Relaxed surfaces of GeB3 (Imma)

Miller indices refer to the conventional cell with roughly a = 8.5 Å, b = 12.9 Å, c = 6.2 Å. A slab's termination, or an adsorbate's site, needn't be the most stable one. Unless it was free, the lattice is the bulk crystal's, which may come from another functional.

A (010) slab (48 B and 16 Ge atoms), relaxed in r2SCAN with the first 24 atoms held:
64
Lattice="6.2732 0 0 0 8.4705 0 0 0 25.448" pbc="T T F"
B 6.254 0.92 10.304
B 3.156 3.315 10.304
B 3.156 5.155 10.304
B 6.254 7.55 10.304
Ge 3.114 0 10.844
Ge 0.023 4.235 10.844
Ge 5.9 1.916 12.097
Ge 3.51 2.319 12.097
Ge 3.51 6.152 12.097
Ge 5.9 6.554 12.097
Ge 3.114 0 13.351
Ge 0.023 4.235 13.351
B 6.254 0.92 13.89
B 3.156 3.315 13.89
B 3.156 5.155 13.89
B 6.254 7.55 13.89
B 1.378 0 14.376
B 4.859 0 14.437
B 1.759 4.235 14.376
B 4.55 4.235 14.437
B 0.973 1.481 15.278
B 2.164 2.754 15.278
B 2.164 5.717 15.278
B 0.973 6.989 15.278
Ge 0.001 5.214 7.093
Ge 3.135 7.491 7.093
B 0.013 0.602 7.55
B 3.124 3.633 7.55
B 3.122 5.354 7.573
B 0.014 7.352 7.573
B 4.555 4.393 7.942
B 4.855 8.313 7.941
B 1.7 4.395 7.992
B 1.437 8.31 7.992
B 5.291 1.445 8.743
B 4.119 2.79 8.744
B 0.98 1.446 8.773
B 2.157 2.789 8.773
B 2.15 5.743 9.03
B 4.129 5.74 8.995
B 0.987 6.962 9.03
B 5.28 6.966 8.995
B 1.385 0.023 9.809
B 4.847 0.024 9.756
B 1.751 4.212 9.809
B 4.563 4.212 9.756
B 5.306 1.486 15.317
B 4.095 2.754 15.331
B 4.108 5.716 15.32
B 5.289 6.999 15.331
B 1.682 4.241 16.148
B 4.881 0.028 16.223
B 4.51 4.226 16.223
B 1.455 8.457 16.153
B 0.059 0.891 16.706
B 3.065 3.328 16.746
B 3.101 5.116 16.7
B 0.019 7.596 16.712
Ge 6.186 4.204 17.339
Ge 3.221 0.264 17.379
Ge 2.772 6.54 18.146
Ge 0.76 2.166 18.171
Ge 0.356 6.309 18.28
Ge 3.168 2.311 18.707

A (010) slab (48 B and 16 Ge atoms), relaxed in r2SCAN:
64
Lattice="6.2732 0 0 0 8.4705 0 0 0 26.7014" pbc="T T F"
Ge 4.705 2.118 7.635
Ge 4.705 6.353 7.635
Ge 3.198 0 8.001
Ge 6.212 4.236 8.001
B 6.081 0.888 8.768
B 3.329 3.348 8.768
B 3.329 5.123 8.768
B 6.081 7.583 8.768
B 1.322 0 9.049
B 1.814 4.236 9.049
B 4.746 0 9.437
B 4.664 4.235 9.437
B 0.971 1.474 10.049
B 2.165 2.761 10.049
B 2.166 5.709 10.049
B 0.971 6.997 10.049
B 5.292 1.483 10.263
B 4.118 2.753 10.263
B 4.118 5.718 10.263
B 5.292 6.988 10.263
B 1.444 0 10.913
B 1.693 4.235 10.913
B 4.915 0 11.165
B 4.495 4.235 11.165
B 0.078 0.914 11.554
B 3.058 3.322 11.554
B 3.058 5.149 11.554
B 0.078 7.557 11.554
Ge 3.146 0 12.097
Ge 6.264 4.235 12.097
Ge 0.394 1.906 13.351
Ge 2.742 2.329 13.35
Ge 2.742 6.142 13.351
Ge 0.394 6.564 13.35
Ge 3.146 0 14.604
Ge 6.264 4.235 14.604
B 0.078 0.914 15.148
B 3.058 3.322 15.147
B 3.058 5.149 15.148
B 0.078 7.557 15.147
B 4.915 0 15.536
B 4.495 4.235 15.536
B 1.444 0 15.788
B 1.693 4.235 15.788
B 5.292 1.482 16.439
B 4.118 2.753 16.439
B 4.118 5.718 16.439
B 5.292 6.988 16.439
B 0.971 1.474 16.652
B 2.166 2.761 16.652
B 2.165 5.709 16.652
B 0.971 6.996 16.652
B 4.746 0 17.264
B 4.664 4.235 17.264
B 1.322 0 17.653
B 1.814 4.235 17.653
B 6.081 0.888 17.933
B 3.329 3.347 17.934
B 3.329 5.123 17.933
B 6.081 7.583 17.934
Ge 3.198 0 18.7
Ge 6.212 4.235 18.7
Ge 4.705 2.117 19.066
Ge 4.705 6.352 19.066

A (101) slab (72 B and 24 Ge atoms), relaxed in r2SCAN:
96
Lattice="8.2912 0 0 -1.5913 8.1371 0 0 0 29.0605" pbc="T T F"
Ge 4.083 7.052 7.134
Ge 6.774 3.255 7.475
B 5.988 7.668 7.996
B 3.102 3.619 8.118
B 3.464 5.265 8.231
B 0.786 0.202 8.325
Ge -0.143 4.93 8.283
B 7.781 1.358 8.372
B 4.786 3.971 8.379
Ge 4.588 0.62 8.536
B 1.834 4.521 8.809
B -1.036 6.73 8.867
B 3.981 2.509 8.996
B 6.543 0.357 9.143
B 2.168 2.744 9.341
B 0.978 1.461 9.471
B 5.556 6.734 9.519
B 4.555 5.349 9.624
B 2.788 5.554 9.925
B -0.112 7.895 9.889
B 7.587 1.495 10.129
B 4.901 3.668 10.115
Ge 1.908 7.435 10.164
B 2.098 4.056 10.531
B 3.427 2.85 10.632
B 6.894 6.954 10.609
B 5.479 8.037 10.718
Ge 6.616 3.048 11.042
B 0.38 0.485 11.139
B 3.694 4.533 11.121
Ge 3.621 1.327 11.994
Ge 0.663 3.896 11.957
Ge 7.03 5.491 11.995
Ge 3.965 7.947 12.079
B 0.599 0.723 12.858
B 3.902 4.793 12.86
Ge 5.922 2.199 13.173
B 2.195 1.241 13.416
B 0.847 2.403 13.378
B 5.509 5.369 13.388
B 4.113 6.467 13.428
Ge 0.723 5.943 13.694
B 7.718 1.537 13.967
B 4.935 3.811 13.979
B 2.743 5.566 14.007
B -0.023 7.862 14
B 3.206 3.881 14.437
B 6.522 7.986 14.433
B 2.111 2.55 14.624
B 5.418 6.645 14.628
B 2.511 0.867 15.081
B 0.367 2.681 15.054
B 5.874 4.954 15.06
B 3.685 6.709 15.093
Ge -0.39 4.591 15.366
B 8.037 1.163 15.632
B 4.507 4.048 15.644
B 1.091 0.005 15.673
B 3.108 5.149 15.682
Ge 4.282 0.208 15.887
B 1.348 1.692 16.201
B 4.709 5.714 16.203
Ge 6.556 1.025 16.981
Ge 4.696 2.633 17.067
Ge 1.607 5.042 17.104
Ge -0.327 6.626 17.065
B 1.563 1.946 17.94
B 4.901 5.976 17.921
Ge 1.991 7.5 18.019
B 5.168 7.659 18.343
B 3.164 2.531 18.428
B 1.726 3.604 18.529
B 6.502 6.478 18.451
B 2.644 0.927 18.946
Ge 6.664 3.141 18.896
B 3.702 6.845 18.931
B 0.388 2.639 19.136
B 5.825 5.036 19.172
B 0.929 0.945 19.437
B 6.462 7.833 19.542
B 4.058 5.201 19.589
B 3.026 3.787 19.72
B 4.617 8.088 19.917
B 3.605 2.053 20.064
B 6.791 6.166 20.194
B 1.219 3.774 20.252
Ge 5.575 1.819 20.525
B 2.325 0.983 20.681
B 5.256 5.632 20.735
B 3.873 6.681 20.688
B 0.802 2.031 20.83
Ge 0.438 5.636 20.778
B 2.347 2.702 20.942
B 5.628 7.23 21.065
Ge 1.817 7.306 21.585
Ge 7.458 1.081 21.926

A (301) slab (96 B and 32 Ge atoms), relaxed in r2SCAN with the first 50 atoms held:
128
Lattice="12.1429 0 0 5.3951 10.8786 0 0 0 24.1841" pbc="T T F"
Ge 8.668 0.136 10.241
Ge 7.347 2.266 10.241
Ge 5.33 5.597 10.222
Ge 4.009 7.727 10.222
Ge 8.039 8.753 10.539
B 2.627 1.653 10.567
B 11.417 7.058 10.567
B 4.314 1.02 10.688
B 2.86 3.43 10.672
B 8.521 5.309 10.695
B 13.113 6.477 10.672
B 11.599 8.851 10.688
B 17.311 10.715 10.695
Ge 10.835 2.955 10.845
B 4.55 3.835 10.939
B 14.226 7.811 10.939
B 5.461 2.303 10.954
B 13.259 9.309 10.954
B 3.266 1.013 12.099
B 2.354 2.545 12.085
B 12.095 6.418 12.085
B 11.127 7.915 12.099
Ge 9.123 1.893 12.193
B 8.042 5.012 12.344
B 16.832 10.418 12.344
B 4.956 1.418 12.366
B 3.502 3.828 12.35
B 13.755 6.876 12.35
B 12.241 9.249 12.366
B 5.189 3.195 12.471
Ge 5.171 6.974 12.5
B 13.937 8.668 12.471
Ge 12.612 2.582 12.797
Ge 11.29 4.712 12.797
Ge 9.202 7.999 12.816
Ge 7.881 10.129 12.816
B 6.555 4.043 13.142
Ge 3.178 5.737 13.113
B 15.304 9.516 13.142
B 10.142 0.415 13.247
B 8.251 3.462 13.247
B 3.66 2.294 13.269
B 6.738 5.835 13.263
B 12.45 7.699 13.269
B 4.848 8.883 13.263
Ge 11.369 10.818 13.42
B 11.831 0.82 13.514
B 9.365 4.796 13.514
B 8.398 6.293 13.528
B 5.995 10.166 13.528
B 4.604 4.185 6.981
Ge 6.097 7.548 6.956
B 14.564 7.705 6.981
Ge 9.498 2.125 7.308
B 6.078 3.65 7.312
B 14.739 9.263 7.312
B 0.077 0.023 7.512
B 5.82 1.99 7.544
B 3.173 3.821 7.48
B 8.824 5.498 7.512
B 13.602 6.584 7.48
B 13.138 9.769 7.544
Ge 3.986 0.191 7.596
Ge 13.424 3.202 7.553
Ge 12.207 5.164 7.553
Ge 10.711 8.925 7.596
Ge 7.484 0.876 7.836
Ge 3.69 6.055 7.809
B 7.437 4.575 7.98
B 16.172 10.07 7.98
B 11.021 1.025 8.135
B 9.189 3.979 8.135
B 7.643 6.538 8.081
B 5.879 9.382 8.081
B 4.541 2.923 8.21
B 13.405 8.209 8.21
B 12.753 1.434 8.314
B 10.325 5.349 8.314
B 9.444 6.906 8.296
B 7.009 10.832 8.296
B 10.589 0.057 9.54
B 8.13 4.021 9.54
B 7.207 5.569 9.503
B 4.817 9.422 9.503
Ge 13.905 4.859 9.595
B 8.379 6.874 9.74
B 6.507 9.892 9.74
B 11.728 1.396 9.783
B 4.081 2.524 9.803
B 9.835 4.448 9.783
B 12.843 7.974 9.803
B 1.288 0.811 9.861
B 10.068 6.233 9.861
Ge 10.052 10.001 9.903
B 7.21 3.372 14.703
B 6.227 4.922 14.714
B 15.945 8.831 14.714
B 14.993 10.401 14.703
B 3.155 2.017 14.837
B 11.978 7.37 14.837
Ge 9.685 9.773 14.847
B 10.757 0.879 14.902
B 8.941 3.807 14.902
B 7.339 6.336 14.924
B 5.563 9.199 14.924
B 0.38 0.204 15.06
B 9.121 5.689 15.06
Ge 6.445 1.628 15.548
Ge 12.375 3.91 15.532
B 7.731 4.798 15.499
B 16.503 10.234 15.499
Ge 13.091 10.49 15.548
B 1.764 1.071 15.618
Ge 4.309 5.037 15.577
B 10.512 6.544 15.618
Ge 15.196 7.061 15.577
B 3.345 0.472 15.702
B 10.678 8.227 15.702
Ge 10.378 2.671 15.835
B 1.896 2.782 15.813
B 12.103 5.902 15.813
B 4.453 1.756 16.038
B 12.32 8.648 16.038
B 3.523 3.217 16.09
B 13.216 7.166 16.09
Ge 6.633 7.88 16.223
B 2.907 1.758 16.719
B 11.636 7.263 16.719

A (011) slab (48 B and 16 Ge atoms), relaxed in r2SCAN with the first 23 atoms held:
64
Lattice="8.2912 0 0 -3.9644 7.282 0 0 0 25.1663" pbc="T T F"
B -3.774 7.169 10.773
Ge 5.593 1.603 11.11
B 0.603 2.845 11.082
B 2.21 3.614 11.115
B 2.117 5.392 11.082
B -0.572 4.196 11.31
B 0.368 5.778 11.31
B 1.586 2.914 12.583
B 2.526 4.496 12.583
B -0.163 3.3 12.811
B -0.256 5.079 12.778
B 1.35 5.847 12.811
Ge -3.639 7.089 12.783
B 5.728 1.523 13.12
B 1.107 4.269 13.595
Ge 2.327 1.315 13.69
Ge 4.285 4.609 13.69
B 7.118 0.697 13.872
B -1.264 2.474 13.881
Ge -1.704 5.939 13.886
B 1.55 7.209 13.881
B 4.354 1.269 14.161
B 5.294 2.851 14.161
Ge -1.623 5.367 6.658
B 3.557 1.084 7.188
B 2.095 1.752 7.225
B 2.042 3.367 7.309
B 3.458 2.645 7.799
B 4.103 7.258 7.753
Ge -1.603 3.238 7.938
B 3.328 4.242 7.948
Ge 0.746 6.97 7.983
Ge 0.578 4.548 8.169
B -2.822 6.401 8.206
B 1.028 0.965 8.261
B -0.706 1.42 8.525
B 3.787 5.734 8.472
B 2.678 7.156 8.599
B 1.546 0.084 9.707
B 4.942 5.81 9.802
B 0.386 1.473 10.016
Ge 3.731 2.858 9.977
Ge 3.583 0.081 10.141
B 7.079 0.726 10.062
Ge 6.012 4.059 10.148
B 3.195 6.241 10.097
B 0.87 4.416 10.277
B -0.762 1.534 15.375
B 2.615 7.218 15.375
B 4.812 0.333 15.649
B 6.335 2.897 15.648
B 4.671 2.152 15.701
Ge 1.386 4.104 15.692
B -1.508 5.824 15.76
Ge 1.267 1.518 15.883
Ge 3.6 5.444 15.882
B 6.063 1.325 16.175
B -1.704 4.319 16.552
B -0.155 5.02 16.585
B -0.281 6.715 16.554
B -2.856 5.61 16.825
B -1.965 7.11 16.825
Ge 3.28 2.979 17.165
B -1.32 5.711 17.563
